Relaxed crystal structures

YNi2O6 (P-31m), relaxed in r2SCAN:
{"group": "P-31m", "cell": {"a": 4.8, "c": 4.888}, "sites": [["Y", "1a", 0, 0, 0], ["Ni", "2d", "1/3", "2/3", 0.5], ["O", "6k", 0.3691, 0, 0.2896]]}
